Computed properties of LiTlSnSb2 (P-4m2)

This crystal was built from LiTlSnP2 (P-4m2; itself a randomly generated crystal) by replacing P by Sb.

Method
The geometry is from PBE (Quantum ESPRESSO, 60 Ry cutoff) under symmetry constraints. Values from the machine-learned potential MACE-MPA-0 follow a separate relaxation.

Computing times, on virtual CPUs of a shared server
Method | k-points | One run
PBE (Quantum ESPRESSO) | 8×8×5 | 2.5 min on 6 CPUs
SCAN (VASP) | 8×8×5 | not given
MACE-MPA-0 | n/a | under 1 s on 1 CPU
One run is the wall time to compute the 5-atom cell from scratch, at fixed geometry with those k-points, plus any analysis of its bands, orbitals and charges, which differs between methods.

A machine-learned potential finds that this structure, once disturbed, distorts and gains at least 53 meV per atom. The density of states is a broadened average over interpolated bands, and can be 20% or more from the value at the Fermi level itself.

Structure
data_LiTlSnSb2
_symmetry_space_group_name_H-M 'P-4m2'
_symmetry_Int_Tables_number 115
_cell_length_a 4.668
_cell_length_b 4.668
_cell_length_c 8.168
_cell_angle_alpha 90
_cell_angle_beta 90
_cell_angle_gamma 90
loop_
_atom_site_label
_atom_site_fract_x
_atom_site_fract_y
_atom_site_fract_z
Li1 0 0 0.5
Sb1 0.5 0 0.2849
Sn1 0.5 0.5 0.5
Tl1 0 0 0

Properties
Method | Formation energy (eV/atom) | Volume per atom (Å³) | Density of states at E_F (states/eV per atom)
PBE | −0.084 | 35.59 | 0.30
MACE-MPA-0 | −0.106 | 36.05 | n/a

It has no band gap in PBE.

Stability
At 0 K, MACE-MPA-0 finds almost no stiffness against one strain.